Relaxed structures: Pm-3n Cr3Si(100) on Fm-3m CoSi2(111)

3 cells of Cr3Si(100) on 5 of CoSi2(111), with [011] along [1-21]; the film is strained by +2.9% and −0.9% in the plane and −0.3% along its normal. The learned potential PET-MAD placed the film on the substrate, for up to three pairs of terminations. DFT then relaxed up to 6 Å on each side of the interface, with the rest of the substrate held and the rest of the film rigid, and the same atoms of each slab alone.

The interface (20 Co, 54 Cr and 58 Si atoms), relaxed in r2SCAN+rVV10:
132
Lattice="0 6.5009 0 -9.3832 -3.2504 0 0 0 38.4" pbc="T T F"
Si -5.635 -1.083 7.278
Si -7.512 2.168 7.278
Si -3.759 2.168 7.278
Si -0.005 2.168 7.278
Si -1.882 5.418 7.278
Co -7.511 -0.002 7.895
Co -3.757 -0.002 7.895
Co -0.004 -0.002 7.895
Co -5.634 3.248 7.895
Co -1.881 3.249 7.895
Si -7.51 -2.167 8.672
Si -5.634 1.083 8.672
Si -1.881 1.083 8.672
Si -3.757 4.333 8.672
Si -0.004 4.333 8.672
Si -7.509 0.002 10.196
Si -3.756 0.002 10.196
Si -0.003 0.001 10.196
Si -5.633 3.252 10.196
Si -1.879 3.252 10.196
Co -7.513 -2.167 10.969
Co -5.636 1.084 10.969
Co -1.883 1.084 10.969
Co -3.76 4.334 10.969
Co -0.007 4.334 10.969
Si -5.633 -1.083 11.736
Si -7.51 2.168 11.736
Si -3.757 2.168 11.736
Si -0.004 2.168 11.736
Si -1.88 5.418 11.736
Si -7.484 -2.158 13.259
Si -5.609 1.082 13.252
Si -1.893 1.07 13.253
Si -3.727 4.304 13.261
Si -0.026 4.341 13.26
Co -7.506 2.177 13.996
Co -0.029 2.152 14.003
Co -5.565 -1.082 14.063
Co -3.741 2.139 14.099
Co -1.886 5.431 14.096
Si -7.508 -0.012 14.627
Si -9.367 3.247 14.801
Si -5.625 3.238 14.767
Si -1.869 3.255 14.821
Si -3.73 0.003 14.874
Si -7.485 2.126 16.233
Si -5.528 -1.131 16.33
Si -3.669 2.101 16.347
Si -0.018 2.13 16.25
Si -1.891 5.463 16.345
Co -7.469 -0.1 16.849
Co -5.583 3.166 17.057
Co -9.352 3.233 17.152
Co -1.879 3.312 17.166
Co -3.662 0.071 17.554
Si -7.454 -2.313 17.655
Si -9.204 0.95 17.721
Si -5.771 0.976 17.831
Si -3.734 4.399 17.803
Si -1.719 1.283 17.962
Cr -1.449 5.499 18.839
Cr -4.091 2.336 18.863
Cr -7.394 -0.494 19.111
Cr -1.984 3.158 19.94
Si -5.865 4.108 19.89
Cr -5.117 0.023 20.029
Cr -8.205 3.295 19.96
Si -2.789 0.738 20.092
Si -9.051 0.868 20.106
Cr -0.44 1.628 20.088
Cr -6.69 1.78 20.134
Cr -3.582 4.899 20.112
Cr -4.317 2.479 21.103
Cr -1.224 5.669 21.108
Cr -7.455 -0.79 21.202
Si -9.02 -2.455 22.254
Cr -5.116 -1.603 22.261
Cr -3.55 0.005 22.302
Si -5.875 0.848 22.271
Cr -1.979 1.633 22.271
Cr -8.223 1.655 22.288
Cr -0.406 3.243 22.278
Cr -6.661 3.291 22.252
Si -2.743 4.057 22.252
Cr -7.458 -0.793 23.413
Cr -4.32 2.459 23.385
Cr -1.203 5.699 23.383
Cr -5.112 0.012 24.494
Si -9.018 0.828 24.494
Si -2.763 0.828 24.494
Cr -6.669 1.646 24.494
Cr -0.413 1.646 24.494
Cr -8.24 3.262 24.494
Cr -1.984 3.262 24.494
Si -5.89 4.079 24.494
Cr -3.541 4.897 24.494
Cr -7.456 -0.797 25.607
Cr -4.328 2.454 25.607
Cr -1.2 5.704 25.607
Si -9.018 -2.42 26.704
Cr -5.104 -1.593 26.706
Cr -3.55 0.002 26.705
Si -5.89 0.83 26.704
Cr -8.232 1.657 26.706
Cr -1.976 1.657 26.706
Cr -6.677 3.252 26.705
Cr -0.422 3.252 26.705
Si -2.763 4.081 26.704
Cr -7.454 -0.796 27.857
Cr -4.326 2.454 27.857
Cr -1.199 5.705 27.857
Cr -5.124 0.031 28.913
Si -9.018 0.829 28.88
Si -2.762 0.829 28.88
Cr -6.655 1.628 28.914
Cr -0.4 1.628 28.914
Cr -8.252 3.281 28.913
Cr -1.997 3.281 28.913
Si -5.89 4.079 28.88
Cr -3.528 4.878 28.914
Cr -7.455 -0.796 30.187
Cr -4.327 2.454 30.187
Cr -1.2 5.705 30.187
Cr -5.066 -1.532 30.954
Cr -3.59 -0.062 30.955
Cr -8.194 1.718 30.954
Cr -1.938 1.718 30.954
Cr -6.718 3.189 30.955
Cr -0.462 3.189 30.955
Si -9.019 -2.421 31.183
Si -5.891 0.829 31.183
Si -2.764 4.079 31.183

The strained slab of Pm-3n Cr3Si(100) alone (54 Cr and 18 Si atoms), relaxed in r2SCAN+rVV10:
72
Lattice="0 6.5009 0 -9.3832 -3.2504 0 0 0 25.6" pbc="T T F"
Cr -7.425 -0.789 6.759
Cr -4.315 2.443 6.759
Cr -1.155 5.719 6.758
Si -8.992 0.832 7.585
Si -2.736 0.831 7.584
Si -5.866 4.08 7.586
Cr -5.092 -0.001 7.769
Cr -6.633 1.657 7.761
Cr -0.38 1.664 7.767
Cr -8.224 3.252 7.762
Cr -1.963 3.252 7.765
Cr -3.514 4.911 7.769
Cr -7.428 -0.795 8.787
Cr -4.3 2.454 8.788
Cr -1.174 5.709 8.786
Si -8.992 -2.42 9.944
Cr -5.092 -1.618 9.9
Cr -3.509 0.029 9.9
Si -5.866 0.83 9.945
Cr -8.222 1.634 9.9
Cr -1.966 1.633 9.9
Cr -6.635 3.278 9.9
Cr -0.381 3.279 9.899
Si -2.736 4.082 9.944
Cr -7.429 -0.795 11.079
Cr -4.301 2.456 11.078
Cr -1.173 5.707 11.078
Cr -5.086 0.014 12.149
Si -8.992 0.83 12.149
Si -2.736 0.83 12.149
Cr -6.643 1.649 12.15
Cr -0.387 1.649 12.15
Cr -8.214 3.265 12.149
Cr -1.958 3.265 12.149
Si -5.864 4.081 12.149
Cr -3.515 4.899 12.15
Cr -7.43 -0.794 13.262
Cr -4.302 2.456 13.262
Cr -1.174 5.706 13.262
Si -8.992 -2.418 14.36
Cr -5.078 -1.591 14.361
Cr -3.524 0.004 14.36
Si -5.864 0.833 14.36
Cr -8.206 1.659 14.361
Cr -1.95 1.659 14.361
Cr -6.651 3.255 14.36
Cr -0.396 3.254 14.36
Si -2.737 4.083 14.36
Cr -7.428 -0.794 15.513
Cr -4.3 2.456 15.513
Cr -1.173 5.707 15.513
Si -8.992 0.831 16.535
Si -2.736 0.831 16.535
Si -5.864 4.082 16.535
Cr -5.098 0.033 16.568
Cr -6.629 1.63 16.569
Cr -0.374 1.63 16.569
Cr -8.226 3.283 16.568
Cr -1.971 3.283 16.568
Cr -3.502 4.88 16.569
Cr -7.429 -0.794 17.842
Cr -4.301 2.457 17.842
Cr -1.174 5.707 17.842
Cr -5.04 -1.53 18.609
Cr -3.564 -0.06 18.61
Cr -8.168 1.72 18.609
Cr -1.912 1.72 18.609
Cr -6.692 3.191 18.61
Cr -0.436 3.191 18.61
Si -8.993 -2.419 18.838
Si -5.865 0.831 18.838
Si -2.737 4.082 18.838

The interface (20 Co, 54 Cr and 58 Si atoms), relaxed in r2SCAN+rVV10:
132
Lattice="0 6.5009 0 -9.3832 -3.2504 0 0 0 38.4" pbc="T T F"
Si -5.635 -1.083 7.11
Si -7.512 2.168 7.11
Si -3.759 2.168 7.11
Si -0.005 2.168 7.11
Si -1.882 5.418 7.11
Co -7.511 -0.002 7.727
Co -3.757 -0.002 7.727
Co -0.004 -0.002 7.727
Co -5.634 3.248 7.727
Co -1.881 3.249 7.727
Si -7.51 -2.167 8.504
Si -5.634 1.083 8.504
Si -1.881 1.083 8.504
Si -3.757 4.333 8.504
Si -0.004 4.333 8.504
Si -7.509 0.002 10.027
Si -3.756 0.002 10.027
Si -0.003 0.001 10.027
Si -5.633 3.252 10.027
Si -1.879 3.252 10.027
Co -7.513 -2.167 10.8
Co -5.636 1.084 10.8
Co -1.883 1.084 10.8
Co -3.76 4.334 10.8
Co -0.007 4.334 10.8
Si -5.633 -1.083 11.567
Si -7.51 2.168 11.567
Si -3.757 2.168 11.567
Si -0.004 2.168 11.567
Si -1.88 5.418 11.567
Si -7.502 -2.184 13.095
Si -9.379 1.063 13.088
Si -5.643 1.077 13.097
Si -1.849 1.082 13.101
Si -3.746 4.336 13.096
Co -3.752 2.161 13.841
Co -9.339 -1.081 13.902
Co -5.637 -1.092 13.87
Co -7.534 2.147 13.869
Co -1.848 5.41 13.866
Si -9.372 -3.241 14.649
Si -3.748 -0.019 14.588
Si -5.65 3.237 14.601
Si -1.862 3.237 14.579
Si -7.464 0.006 14.691
Si -5.643 -1.093 16.14
Si -3.774 2.13 16.057
Si -7.546 2.159 16.114
Si -1.813 5.372 16.111
Si -9.26 -1.067 16.167
Co -3.678 -0.079 16.898
Co -5.719 3.173 16.907
Co -1.847 3.227 16.896
Co -9.357 -3.195 17.05
Co -7.365 0.068 17.148
Si -1.897 1.106 17.29
Si -3.803 4.251 17.385
Si -0.007 4.312 17.567
Si -5.311 1.119 17.709
Si -7.445 -2.176 17.859
Cr -0.613 1.934 19.249
Si -6.145 -0.525 19.342
Cr -6.902 1.897 19.266
Si -9.219 2.772 19.342
Si -2.913 2.799 19.292
Cr -5.29 3.602 19.335
Cr -3.788 -1.263 19.49
Cr -8.427 0.301 19.536
Cr -2.213 0.293 19.453
Cr -4.503 1.131 20.25
Cr -7.628 -2.168 20.361
Cr -1.377 4.363 20.364
Cr -6.868 0.301 21.549
Cr -0.614 0.295 21.537
Cr -2.175 1.909 21.517
Si -6.081 2.712 21.49
Cr -3.741 3.549 21.548
Cr -5.303 -1.338 21.567
Si -9.239 -0.567 21.565
Si -2.963 -0.507 21.598
Cr -8.431 1.906 21.551
Cr -7.633 -2.147 22.583
Cr -4.528 1.127 22.55
Cr -1.388 4.356 22.56
Si -2.95 2.724 23.746
Si -6.075 -0.512 23.759
Cr -8.426 0.304 23.752
Cr -2.173 0.299 23.767
Cr -6.858 1.925 23.751
Cr -0.603 1.916 23.767
Si -9.211 2.733 23.752
Cr -5.307 3.54 23.753
Cr -3.733 5.152 23.766
Cr -7.646 -2.146 24.868
Cr -4.518 1.104 24.868
Cr -1.39 4.355 24.868
Cr -5.303 -1.337 25.981
Si -9.209 -0.52 25.981
Si -2.953 -0.52 25.981
Cr -6.859 0.298 25.981
Cr -0.604 0.298 25.981
Cr -8.43 1.914 25.981
Cr -2.175 1.914 25.981
Si -6.081 2.73 25.981
Cr -3.732 3.548 25.981
Cr -7.644 -2.146 27.035
Cr -4.516 1.104 27.035
Cr -1.388 4.355 27.035
Si -6.082 -0.515 28.167
Cr -8.431 0.297 28.199
Cr -2.176 0.297 28.199
Cr -6.859 1.921 28.207
Cr -0.604 1.921 28.207
Si -9.21 2.736 28.167
Si -2.954 2.736 28.167
Cr -5.304 3.547 28.199
Cr -3.732 5.172 28.207
Cr -7.642 -2.14 29.367
Cr -4.514 1.11 29.367
Cr -1.387 4.361 29.367
Cr -5.343 -1.283 30.368
Cr -6.781 0.259 30.387
Cr -0.526 0.259 30.387
Cr -8.471 1.967 30.368
Cr -2.216 1.967 30.368
Cr -3.653 3.509 30.387
Si -9.202 -0.501 30.463
Si -2.947 -0.501 30.463
Si -6.074 2.75 30.463
Cr -7.766 -2.239 31.365
Cr -4.638 1.011 31.365
Cr -1.511 4.262 31.365

The strained slab of Pm-3n Cr3Si(100) alone (54 Cr and 18 Si atoms), relaxed in r2SCAN+rVV10:
72
Lattice="0 6.5009 0 -9.3832 -3.2504 0 0 0 25.6" pbc="T T F"
Si -6.062 -0.528 6.723
Si -9.19 2.722 6.723
Si -2.935 2.722 6.723
Cr -8.378 0.33 6.959
Cr -2.123 0.33 6.959
Cr -6.874 1.865 6.96
Cr -0.619 1.865 6.96
Cr -5.25 3.58 6.959
Cr -3.747 5.115 6.96
Cr -7.627 -2.153 7.764
Cr -4.499 1.097 7.763
Cr -1.371 4.348 7.763
Cr -5.285 -1.333 9.021
Si -9.19 -0.528 9.044
Si -2.934 -0.527 9.044
Cr -6.839 0.278 9.021
Cr -0.584 0.278 9.021
Cr -8.413 1.917 9.021
Cr -2.157 1.917 9.021
Si -6.062 2.723 9.044
Cr -3.712 3.529 9.021
Cr -7.625 -2.152 10.043
Cr -4.498 1.098 10.043
Cr -1.37 4.349 10.043
Si -6.062 -0.527 11.223
Cr -8.411 0.29 11.246
Cr -2.156 0.29 11.246
Cr -6.84 1.907 11.245
Cr -0.584 1.908 11.245
Si -9.19 2.724 11.223
Si -2.934 2.724 11.223
Cr -5.284 3.541 11.246
Cr -3.712 5.158 11.245
Cr -7.627 -2.154 12.346
Cr -4.499 1.096 12.346
Cr -1.372 4.347 12.346
Cr -5.284 -1.345 13.459
Si -9.19 -0.528 13.459
Si -2.934 -0.528 13.459
Cr -6.841 0.29 13.459
Cr -0.585 0.29 13.459
Cr -8.412 1.906 13.459
Cr -2.156 1.906 13.459
Si -6.062 2.722 13.459
Cr -3.713 3.54 13.459
Cr -7.625 -2.154 14.512
Cr -4.497 1.096 14.512
Cr -1.37 4.347 14.512
Si -6.064 -0.523 15.644
Si -9.191 2.728 15.644
Si -2.936 2.728 15.644
Cr -8.413 0.289 15.677
Cr -2.157 0.289 15.677
Cr -6.841 1.913 15.685
Cr -0.585 1.913 15.685
Cr -5.285 3.539 15.677
Cr -3.713 5.164 15.685
Cr -7.623 -2.148 16.844
Cr -4.496 1.102 16.844
Cr -1.368 4.353 16.844
Cr -5.325 -1.291 17.845
Cr -8.453 1.959 17.845
Cr -2.197 1.959 17.845
Si -9.184 -0.509 17.941
Si -2.928 -0.509 17.941
Cr -6.763 0.251 17.864
Cr -0.507 0.251 17.864
Si -6.056 2.741 17.941
Cr -3.635 3.501 17.864
Cr -7.747 -2.247 18.842
Cr -4.62 1.003 18.842
Cr -1.492 4.254 18.842
